Relaxed crystal structures

TlAl(SO4)2 (P-3m1), relaxed in HSE06:
{"group": "P-3m1", "cell": {"a": 4.986, "c": 8.331}, "sites": [["Tl", "1a", 0, 0, 0], ["Al", "1b", 0, 0, 0.5], ["S", "2d", "1/3", "2/3", 0.3058], ["O", "2d", "1/3", "2/3", 0.1321], ["O", "6i", 0.1732, 0.8268, 0.365]]}

LiAl(SO4)2 (P-4), relaxed in HSE06:
{"group": "P-4", "cell": {"a": 4.913, "c": 7.605}, "sites": [["Al", "1a", 0, 0, 0], ["Li", "1d", 0.5, 0.5, 0.5], ["S", "2g", 0, 0.5, 0.2411], ["O", "4h", 0.112, 0.2829, 0.1199], ["O", "4h", 0.2203, 0.6134, 0.3401]]}

NaAl(SO4)2 (C2/m), relaxed in HSE06:
{"group": "C2/m", "cell": {"a": 7.94, "b": 5.03, "c": 7.221, "beta": 91.04}, "sites": [["Al", "2a", 0, 0, 0], ["Na", "2c", 0, 0, 0.5], ["S", "4i", 0.3548, 0, 0.2113], ["O", "4i", 0.2262, 0, 0.0627], ["O", "4i", 0.2871, 0, 0.394], ["O", "8j", 0.4625, 0.239, 0.1867]]}

LiAl(SO4)2 (C2/m), relaxed in HSE06:
{"group": "C2/m", "cell": {"a": 7.866, "b": 5.045, "c": 7.041, "beta": 83.38}, "sites": [["Al", "2a", 0, 0, 0], ["Li", "2c", 0, 0, 0.5], ["S", "4i", 0.3303, 0, 0.2146], ["O", "4i", 0.223, 0, 0.0572], ["O", "4i", 0.2319, 0, 0.3993], ["O", "8j", 0.4423, 0.2378, 0.1938]]}

LiAl(SO4)2 (C2), relaxed in HSE06:
{"group": "C2", "cell": {"a": 7.034, "b": 7.289, "c": 7.132, "beta": 90.03}, "sites": [["Al", "2a", 0, 0, 0], ["Li", "2b", 0, 0.516, 0.5], ["S", "4c", 0.2354, 0.2603, 0.2473], ["O", "4c", 0.1867, 0.1338, 0.086], ["O", "4c", 0.4082, 0.362, 0.178], ["O", "4c", 0.2888, 0.1551, 0.4083], ["O", "4c", 0.0809, 0.3856, 0.2768]]}

AlBSO6 (P1), relaxed in HSE06:
{"group": "P1", "cell": {"a": 5.833, "b": 4.858, "c": 5.567, "alpha": 85.65, "beta": 101.63, "gamma": 122.44}, "sites": [["Al", "1a", 0.455, 0, 0], ["B", "1a", -0.1311, 0.5433, 0.7542], ["S", "1a", 0.5418, 0.543, 0.3497], ["O", "1a", 0.4665, 0.229, 0.2442], ["O", "1a", 0.6589, 0.2587, 0.8057], ["O", "1a", 0.8227, 0.679, 0.5193], ["O", "1a", 0.1184, 0.7245, 0.8879], ["O", "1a", 0.3383, 0.5143, 0.4691], ["O", "1a", 0.6101, 0.7808, 0.1505]]}

GeBPO6 (P1), relaxed in HSE06:
{"group": "P1", "cell": {"a": 4.515, "b": 4.815, "c": 5.198, "alpha": 90.67, "beta": 89.23, "gamma": 119.01}, "sites": [["Ge", "1a", 0.455, 0, 0], ["B", "1a", -0.0016, 0.4807, 0.6924], ["P", "1a", 0.5442, 0.5437, 0.3756], ["O", "1a", 0.3715, 0.2722, 0.1766], ["O", "1a", 0.7522, 0.166, 0.7632], ["O", "1a", 0.8837, 0.582, 0.4578], ["O", "1a", 0.0716, 0.7057, 0.8971], ["O", "1a", 0.3136, 0.472, 0.6098], ["O", "1a", 0.613, 0.8536, 0.2451]]}
